Relaxed structures: In0.75Ga0.25As/In0.25Al0.6875Ga0.0625As on In0.25Al0.75As(001)

Each layer is strained to the substrate's lattice, and an alloy is one quasirandom cell.

Bulk In0.25Al0.6875Ga0.0625As, strained in its (001) plane (11 Al, 16 As, 1 Ga and 4 In atoms), relaxed in r2SCAN+rVV10:
32
Lattice="8.1614 0 0 0 8.1614 0 0 0 11.5208" pbc="T T T"
Al 4.097 4.096 0.702
In 8.141 4.095 0.701
Al 4.095 8.147 0.696
In 8.139 8.147 0.697
As 2.143 8.062 2.137
As 6.007 0.002 2.224
As 6.021 4.08 2.247
As 2.136 4.18 2.16
In 2.085 2.028 3.625
Al 6.072 2.027 3.627
Al 2.084 6.136 3.626
Al 6.075 6.135 3.626
As 8.063 1.944 5.04
As 0 6.22 4.956
As 4.079 6.121 5.089
As 4.18 2.042 5.173
Al 4.095 4.096 6.509
In 8.147 4.1 6.503
Al 4.096 8.147 6.507
Al 8.146 8.145 6.498
As 6.11 8.148 7.919
As 2.053 8.157 7.893
As 2.146 4.083 7.978
As 6.012 4.089 8.006
Ga 2.091 2.023 9.335
Al 6.077 2.021 9.335
Al 2.093 6.137 9.335
Al 6.078 6.136 9.336
As 0.001 2.041 10.629
As 8.158 6.12 10.601
As 4.088 2.03 10.823
As 4.097 6.132 10.799

A superlattice of the two layers (16 Al, 48 As, 6 Ga and 26 In atoms), relaxed in r2SCAN:
96
Lattice="8.1614 0 0 0 8.1614 0 0 0 35.8618" pbc="T T T"
Ga 4.098 4.11 0.795
In 8.152 4.11 0.795
In 4.093 8.13 0.788
In 8.147 8.126 0.783
As 2.153 4.102 2.269
As 6.015 4.114 2.29
As 2.049 8.143 2.36
As 6.111 8.136 2.382
In 2.106 2.064 3.894
In 6.058 2.067 3.895
In 2.112 6.098 3.958
In 6.064 6.1 3.958
As -0.001 2.054 5.388
As 8.158 6.111 5.455
As 4.084 2.043 5.603
As 4.101 6.121 5.668
Ga 4.095 0.027 7.022
In 8.134 0.028 7.004
Ga 4.097 4.057 7.019
In 8.136 4.055 7.008
As 2.131 4.076 8.435
As 2.136 0.001 8.455
As 6.012 0.098 8.547
As 6.023 3.99 8.526
In 2.082 2.052 10.036
Ga 6.057 2.06 10.028
In 2.099 6.106 10.035
In 6.07 6.112 10.036
As 8.055 2.039 11.445
As 4.168 2.127 11.588
As 0.005 6.129 11.554
As 4.084 6.026 11.698
In 4.094 0.027 13.122
In 8.141 0.035 13.115
Ga 4.099 4.047 13.105
In 8.147 4.051 13.101
As 2.15 4.045 14.575
As 6.014 4.056 14.601
As 2.046 0.025 14.693
As 6.11 0.018 14.721
In 2.109 6.084 16.213
In 6.061 6.084 16.218
In 2.107 2.07 16.277
In 6.057 2.073 16.284
As 8.158 6.087 17.709
As 0.002 2.069 17.778
As 4.096 6.104 17.925
As 4.08 2.057 17.994
Al 4.098 8.137 19.304
In 8.135 8.133 19.296
Al 4.098 4.105 19.36
In 8.138 4.105 19.361
As 2.142 8.053 20.739
As 2.137 4.187 20.802
As 6.009 8.156 20.831
As 6.019 4.086 20.892
In 2.087 2.017 22.232
Al 6.074 2.019 22.238
Al 2.086 6.144 22.247
Al 6.077 6.143 22.247
As 8.065 1.942 23.642
As 0.002 6.224 23.564
As 4.081 6.126 23.699
As 4.18 2.04 23.775
Al 4.097 4.096 25.105
In 8.148 4.1 25.099
Al 4.097 8.15 25.103
Al 8.147 8.147 25.094
As 6.112 8.15 26.5
As 2.054 8.158 26.473
As 2.148 4.084 26.569
As 6.013 4.09 26.599
Ga 2.093 2.016 27.911
Al 6.08 2.015 27.911
Al 2.093 6.145 27.912
Al 6.08 6.145 27.913
As 0.002 2.023 29.197
As 8.159 6.139 29.17
As 4.09 2.017 29.389
As 4.098 6.147 29.365
Al 4.097 4.095 30.748
In 8.139 4.093 30.751
Al 4.095 8.149 30.8
In 8.138 8.148 30.811
As 2.138 4.177 32.184
As 2.149 8.066 32.25
As 6.002 0.005 32.338
As 6.017 4.077 32.274
In 2.089 2.065 33.694
Al 6.073 2.066 33.695
Al 2.087 6.094 33.679
Al 6.077 6.097 33.681
As 0.003 6.113 34.979
As 8.063 2.043 35.089
As 4.081 6.021 35.117
As 4.182 2.138 35.229
